Relaxed surfaces of Sn8MoGe22NaTe32 (Cm)

Miller indices refer to the conventional cell with roughly a = 17.6 Å, b = 17.0 Å, c = 12.2 Å, beta = 87.2°. A slab's termination, or an adsorbate's site, needn't be the most stable one. Unless it was free, the lattice is the bulk crystal's, which may come from another functional.

A (001) slab (22 Ge, 1 Mo, 1 Na, 8 Sn and 32 Te atoms, net moment 3 μB), relaxed in r2SCAN+rVV10 with the first 32 atoms held:
64
Lattice="12.2434 0 0 -0.4492 12.2352 0 0 0 24.2058" pbc="T T F"
Ge 0.067 2.849 10.437
Ge 6.19 2.854 10.413
Ge 3.041 5.889 10.432
Ge 9.169 5.945 10.413
Ge 6.021 8.98 10.432
Ge 8.95 12.064 10.437
Ge -0.092 8.973 10.488
Ge 2.824 11.998 10.488
Te 0.224 5.683 10.635
Te 6.337 5.694 10.639
Te 6.124 11.803 10.635
Te 3.364 2.62 10.693
Te 9.511 2.634 10.702
Te 9.299 8.777 10.693
Te 0.018 11.785 10.651
Te 3.199 8.718 10.851
Ge 3.256 2.765 13.481
Ge 9.151 8.88 13.481
Ge 9.4 2.741 13.622
Sn 0.191 5.665 13.617
Sn 6.355 5.676 13.607
Sn 0.038 11.765 13.628
Sn 6.14 11.836 13.617
Te 0.486 2.549 13.711
Mo 3.234 8.685 13.7
Te 9.265 11.656 13.711
Te 6.569 2.569 13.77
Te 9.467 5.576 13.77
Te 3.348 5.741 13.761
Te 0.412 8.65 13.788
Te 6.18 8.679 13.761
Te 3.165 11.506 13.788
Te 0.338 2.692 7.643
Te 6.294 2.688 7.642
Na 9.392 2.749 7.553
Te 9.339 5.847 7.642
Te 9.116 11.799 7.643
Te 3.227 5.685 7.7
Sn 6.211 5.815 7.679
Sn 0.007 5.853 7.665
Te 0.163 8.818 7.721
Te 6.232 8.802 7.7
Te 2.989 11.749 7.721
Sn -0.195 11.99 7.672
Sn 5.945 12.014 7.665
Ge 3.185 2.89 7.889
Ge 9.023 8.947 7.889
Ge 2.893 9.014 7.991
Te 3.535 2.512 16.428
Te 3.325 8.597 16.444
Te 9.413 8.611 16.428
Ge 0.184 2.726 16.481
Ge 6.314 2.773 16.508
Ge 3.114 5.757 16.51
Ge 9.255 5.824 16.508
Ge -0.059 8.871 16.515
Ge 6.156 8.912 16.51
Ge 2.927 11.968 16.515
Ge 9.077 11.952 16.481
Te 9.678 2.473 16.571
Te 0.371 5.519 16.703
Te 6.482 5.553 16.692
Te 0.148 11.66 16.698
Te 6.292 11.662 16.703

A (001) slab (22 Ge, 1 Mo, 1 Na, 8 Sn and 32 Te atoms, net moment 3 μB), relaxed in r2SCAN+rVV10 with the first 32 atoms held:
64
Lattice="12.2434 0 0 -0.4492 12.2352 0 0 0 24.304" pbc="T T F"
Ge 3.158 2.949 10.516
Ge 8.963 8.971 10.516
Ge 2.809 9.094 10.524
Na 9.323 2.815 10.633
Sn -0.03 5.893 10.618
Sn 6.154 5.87 10.612
Sn -0.249 12.042 10.63
Sn 5.904 12.049 10.618
Te 0.258 2.775 10.738
Te 6.216 2.773 10.748
Te 3.142 5.794 10.732
Te 9.251 5.922 10.748
Te 6.119 8.882 10.732
Te 9.031 11.876 10.738
Te 0.036 8.898 10.755
Te 2.903 11.873 10.755
Ge 0.067 2.849 13.543
Ge 6.19 2.854 13.519
Ge 3.041 5.889 13.539
Ge 9.169 5.945 13.519
Ge 6.021 8.98 13.539
Ge 8.95 12.064 13.543
Ge -0.092 8.973 13.594
Ge 2.824 11.998 13.594
Te 0.224 5.683 13.741
Te 6.337 5.694 13.745
Te 6.124 11.803 13.741
Te 3.364 2.62 13.799
Te 9.511 2.634 13.808
Te 9.299 8.777 13.799
Te 0.018 11.785 13.758
Te 3.199 8.718 13.957
Te 9.425 2.717 7.557
Te 0.153 5.744 7.595
Te 6.292 5.737 7.595
Te -0.074 11.873 7.617
Te 6.06 11.871 7.595
Te 3.309 2.731 7.745
Te 9.186 8.829 7.745
Te 3.057 8.855 7.82
Ge 9.285 0.002 7.906
Ge 6.119 2.983 7.938
Ge 12.133 2.956 7.906
Ge 2.88 6.026 7.934
Ge 9.038 6.011 7.938
Ge -0.288 9.105 7.938
Ge 5.878 9.136 7.934
Ge 2.685 12.189 7.938
Te 0.41 2.64 16.534
Te 6.498 2.678 16.55
Ge 3.097 2.907 16.525
Ge 9.245 2.89 16.549
Te 9.357 5.643 16.55
Ge 9.002 9.034 16.525
Te 9.171 11.729 16.534
Te 3.248 5.836 16.574
Te 0.405 8.732 16.613
Mo 3.166 8.75 16.575
Te 6.081 8.775 16.574
Te 3.083 11.51 16.613
Sn 0.026 5.781 16.723
Sn 6.209 5.817 16.721
Sn -0.072 11.871 16.736
Sn 6.018 11.997 16.723

A (110) slab (22 Ge, 1 Mo, 1 Na, 8 Sn and 32 Te atoms, net moment 3 μB), relaxed in r2SCAN+rVV10 with the first 32 atoms held:
64
Lattice="12.2434 0 0 -0.4261 12.2455 0 0 0 24.238" pbc="T T F"
Ge 2.587 3.331 10.44
Ge 2.395 9.468 10.446
Ge 8.724 3.41 10.461
Ge 8.521 9.521 10.51
Sn 5.631 0.409 10.567
Sn 11.733 0.422 10.638
Sn 5.441 6.545 10.56
Sn 11.594 6.557 10.566
Te 2.507 0.508 10.745
Te 5.423 3.552 10.71
Te 11.548 3.57 10.711
Te 2.314 6.671 10.728
Te 8.442 6.688 10.731
Te 5.221 9.675 10.7
Te 11.327 9.692 10.718
Te 8.606 0.59 10.891
Ge 2.62 0.372 13.527
Ge 5.537 3.491 13.514
Ge 11.699 3.513 13.545
Ge 8.536 6.55 13.516
Ge 5.324 9.567 13.529
Ge 11.437 9.622 13.534
Ge 2.382 6.547 13.639
Mo 8.537 0.597 13.714
Te 5.591 0.658 13.718
Te 11.359 0.686 13.746
Te 5.226 6.766 13.72
Te 11.309 6.787 13.704
Te 2.046 9.834 13.723
Te 8.374 3.557 13.772
Te 2.261 3.697 13.778
Te 8.146 9.994 13.776
Na 2.378 6.548 7.51
Te 5.503 6.757 7.544
Te 11.547 0.546 7.636
Te 5.479 0.614 7.583
Te 11.416 6.739 7.558
Te 2.322 3.429 7.7
Te 8.451 3.609 7.735
Te 2.145 9.737 7.699
Te 8.324 9.773 7.748
Ge 2.705 0.378 7.9
Ge 11.845 3.308 7.9
Ge 5.667 3.359 7.911
Ge 8.526 6.431 7.904
Ge 5.557 9.436 7.871
Ge 11.634 9.454 7.889
Ge 8.832 0.292 7.977
Te 8.51 0.691 16.448
Te 8.311 6.797 16.443
Te 2.403 0.686 16.463
Ge 2.534 3.459 16.495
Ge 8.673 3.516 16.503
Te 5.281 3.663 16.467
Te 11.395 3.688 16.506
Ge 2.3 9.571 16.475
Ge 8.437 9.561 16.493
Te 5.052 9.795 16.508
Te 11.176 9.802 16.511
Te 2.19 6.825 16.595
Sn 5.5 0.458 16.721
Sn 11.701 0.492 16.717
Sn 5.356 6.601 16.699
Sn 11.495 6.641 16.699
